Relaxed structures: Fm-3m Al(111) on Pa-3 MgTe2(100)

15 cells of Al(111) on 2 of MgTe2(100), with [31-4] along [011]; the film is strained by +0.2% and −3.6% in the plane and +1.6% along its normal. The learned potential PET-MAD placed the film on the substrate, for up to three pairs of terminations. DFT then relaxed up to 6 Å on each side of the interface, with the rest of the substrate held and the rest of the film rigid, and the same atoms of each slab alone.

The interface (Al90Mg28Te56), relaxed in r2SCAN+rVV10:
174
Lattice="7.0431 7.0431 0 -7.0431 7.0431 0 0 0 51.2" pbc="T T F"
Te -0.823 2.591 6.8
Te -2.69 6.107 6.803
Te 4.353 6.107 6.803
Te -0.823 9.634 6.8
Mg -3.384 3.488 7.875
Mg -0.136 7.017 7.879
Mg 6.907 7.017 7.879
Mg -3.384 10.531 7.875
Te 0.804 4.244 8.329
Te -4.318 7.76 8.33
Te 2.725 7.76 8.33
Te 0.804 11.287 8.329
Te -0.826 0.832 10.467
Te -2.698 4.352 10.464
Te 4.345 4.352 10.464
Te -0.826 7.875 10.467
Mg 0.043 3.551 11.149
Mg -3.567 7.072 11.15
Mg 3.476 7.072 11.15
Mg 0.043 10.594 11.149
Te 2.724 2.724 11.989
Te -6.246 6.246 11.989
Te 0.797 6.246 11.989
Te 2.724 9.767 11.989
Te -0.798 2.724 13.915
Te -2.724 6.246 13.915
Te 4.319 6.246 13.915
Te -0.797 9.767 13.915
Mg 0 0 14.713
Mg -3.521 3.522 14.713
Mg 3.522 3.522 14.713
Mg 0 7.043 14.713
Te 0.797 4.319 15.51
Te -4.319 7.841 15.51
Te 2.724 7.841 15.51
Te 0.797 11.362 15.51
Te -0.797 0.798 17.437
Te -2.724 4.319 17.437
Te 4.319 4.319 17.437
Te -0.797 7.841 17.437
Mg 0 3.522 18.234
Mg -3.521 7.043 18.234
Mg 3.521 7.043 18.234
Mg 0 10.565 18.234
Te 2.724 2.724 19.032
Te -6.246 6.246 19.032
Te 0.797 6.246 19.032
Te 2.724 9.767 19.032
Te -0.798 2.724 20.958
Te -2.724 6.246 20.958
Te 4.319 6.246 20.958
Te -0.797 9.767 20.958
Mg 0 0 21.756
Mg -3.521 3.522 21.756
Mg 3.522 3.522 21.756
Mg 0 7.043 21.756
Te 0.797 4.319 22.553
Te -4.319 7.841 22.553
Te 2.724 7.841 22.553
Te 0.797 11.362 22.553
Te -0.797 0.798 24.48
Te -2.724 4.319 24.48
Te 4.319 4.319 24.48
Te -0.797 7.841 24.48
Mg -0.067 3.489 25.41
Mg -3.485 6.999 25.376
Mg 3.57 7.033 25.361
Mg -0.029 10.543 25.394
Te -6.238 6.237 26.041
Te 0.813 6.223 26.024
Te -4.338 9.734 26.02
Te 2.719 9.764 26.047
Mg -0.735 7.454 27.993
Mg -2.757 10.926 27.972
Mg -2.873 3.832 28.189
Te 3.808 6.522 28.203
Mg 6.378 7.362 28.151
Te -0.292 2.999 28.308
Te -3.264 6.526 28.291
Te -0.225 10.084 28.329
Te 2.979 3.208 30.522
Te 0.164 6.191 30.482
Te -6.234 6.278 30.498
Te 3.031 9.24 30.487
Al 3.919 4.849 32.571
Al -0.779 7.68 32.615
Al 3.933 7.658 32.59
Al -3.121 3.528 32.685
Al -0.807 4.829 32.655
Al 6.194 6.253 32.663
Al -5.499 7.701 32.707
Al -3.097 8.977 32.687
Al 1.543 11.875 32.745
Al -0.806 2.054 32.817
Al 1.504 3.418 32.79
Al -3.152 6.259 32.85
Al 1.628 6.276 32.751
Al 1.521 9.131 32.759
Al -0.799 10.47 32.799
Al -0.038 6.268 34.981
Al -2.405 10.483 35.049
Al -0.031 0.619 35.094
Al 2.325 4.855 35.097
Al -4.747 6.267 35.123
Al 4.654 6.264 35.14
Al 2.322 7.673 35.103
Al -4.714 9.086 35.099
Al 4.638 9.084 35.066
Al 2.328 10.479 35.1
Al -0.034 11.904 35.1
Al -0.048 3.441 35.175
Al -2.384 4.858 35.17
Al -2.382 7.669 35.171
Al -0.046 9.088 35.164
Al 0.734 2.038 37.484
Al -1.614 3.446 37.484
Al 3.082 3.446 37.484
Al -3.961 4.855 37.484
Al 0.734 4.855 37.484
Al -1.614 6.263 37.484
Al 3.082 6.263 37.484
Al -3.961 7.672 37.484
Al 0.734 7.672 37.484
Al 5.429 7.672 37.484
Al -1.614 9.081 37.484
Al 3.082 9.081 37.484
Al 0.734 10.489 37.484
Al -1.614 11.898 37.484
Al 0.734 13.306 37.484
Al -0.831 2.038 39.818
Al -3.179 3.446 39.818
Al 1.517 3.446 39.818
Al -0.831 4.855 39.818
Al 3.864 4.855 39.818
Al -3.179 6.263 39.818
Al 1.517 6.263 39.818
Al 6.212 6.263 39.818
Al -5.527 7.672 39.818
Al -0.831 7.672 39.818
Al 3.864 7.672 39.818
Al -3.179 9.081 39.818
Al 1.517 9.081 39.818
Al -0.831 10.489 39.818
Al 1.517 11.898 39.818
Al -0.073 0.628 42.147
Al -0.073 3.446 42.147
Al -2.421 4.854 42.147
Al 2.274 4.854 42.147
Al -4.769 6.263 42.147
Al -0.073 6.263 42.147
Al 4.622 6.263 42.147
Al -2.421 7.671 42.147
Al 2.274 7.671 42.147
Al -4.769 9.08 42.147
Al -0.073 9.08 42.147
Al 4.622 9.08 42.147
Al -2.421 10.489 42.147
Al 2.274 10.489 42.147
Al -0.073 11.897 42.147
Al 0.689 2.042 44.492
Al -1.659 3.451 44.492
Al 3.037 3.451 44.492
Al -4.006 4.859 44.492
Al 0.689 4.859 44.492
Al -1.659 6.268 44.492
Al 3.037 6.268 44.492
Al -4.006 7.676 44.492
Al 0.689 7.676 44.492
Al 5.384 7.676 44.492
Al -1.659 9.085 44.492
Al 3.037 9.085 44.492
Al 0.689 10.494 44.492
Al -1.659 11.902 44.492
Al 0.689 13.311 44.492

The strained slab of Fm-3m Al(111) alone (Al90), relaxed in r2SCAN+rVV10:
90
Lattice="7.0431 7.0431 0 -7.0431 7.0431 0 0 0 25.6" pbc="T T F"
Al -0.778 2.041 6.948
Al -3.126 3.449 6.948
Al 1.57 3.45 6.948
Al -0.778 4.858 6.948
Al 3.917 4.858 6.948
Al -3.125 6.267 6.948
Al 1.57 6.267 6.948
Al 6.265 6.267 6.948
Al -5.473 7.675 6.948
Al -0.778 7.675 6.948
Al 3.918 7.675 6.948
Al -3.126 9.084 6.948
Al 1.57 9.084 6.948
Al -0.778 10.492 6.948
Al 1.57 11.901 6.948
Al -0.023 0.632 9.312
Al -0.022 3.449 9.312
Al -2.37 4.858 9.312
Al 2.325 4.858 9.312
Al -4.718 6.267 9.312
Al -0.022 6.267 9.312
Al 4.673 6.267 9.312
Al -2.37 7.675 9.312
Al 2.325 7.675 9.312
Al -4.718 9.084 9.312
Al -0.023 9.084 9.312
Al 4.673 9.084 9.312
Al -2.37 10.492 9.312
Al 2.325 10.492 9.312
Al -0.022 11.901 9.312
Al 0.732 2.045 11.633
Al -1.616 3.454 11.633
Al 3.08 3.454 11.633
Al -3.963 4.862 11.633
Al 0.732 4.862 11.633
Al -1.616 6.271 11.633
Al 3.08 6.271 11.633
Al -3.963 7.679 11.633
Al 0.732 7.679 11.633
Al 5.427 7.679 11.633
Al -1.616 9.088 11.633
Al 3.08 9.088 11.633
Al 0.732 10.497 11.633
Al -1.616 11.905 11.633
Al 0.732 13.314 11.633
Al -0.833 2.045 13.966
Al -3.181 3.454 13.966
Al 1.515 3.454 13.966
Al -0.833 4.862 13.966
Al 3.862 4.862 13.966
Al -3.181 6.271 13.966
Al 1.515 6.271 13.966
Al 6.21 6.271 13.966
Al -5.529 7.679 13.966
Al -0.833 7.679 13.966
Al 3.862 7.679 13.966
Al -3.181 9.088 13.966
Al 1.515 9.088 13.966
Al -0.833 10.497 13.966
Al 1.515 11.905 13.966
Al -0.075 0.636 16.296
Al -0.075 3.453 16.296
Al -2.423 4.862 16.296
Al 2.272 4.862 16.296
Al -4.771 6.27 16.296
Al -0.075 6.27 16.296
Al 4.62 6.27 16.296
Al -2.423 7.679 16.296
Al 2.272 7.679 16.296
Al -4.771 9.087 16.296
Al -0.075 9.087 16.296
Al 4.62 9.087 16.296
Al -2.423 10.496 16.296
Al 2.272 10.496 16.296
Al -0.075 11.905 16.296
Al 0.687 2.049 18.641
Al -1.661 3.458 18.641
Al 3.035 3.458 18.641
Al -4.008 4.867 18.641
Al 0.687 4.867 18.641
Al -1.661 6.275 18.641
Al 3.035 6.275 18.641
Al -4.008 7.684 18.641
Al 0.687 7.684 18.641
Al 5.382 7.684 18.641
Al -1.661 9.092 18.641
Al 3.035 9.092 18.641
Al 0.687 10.501 18.641
Al -1.661 11.91 18.641
Al 0.687 13.318 18.641
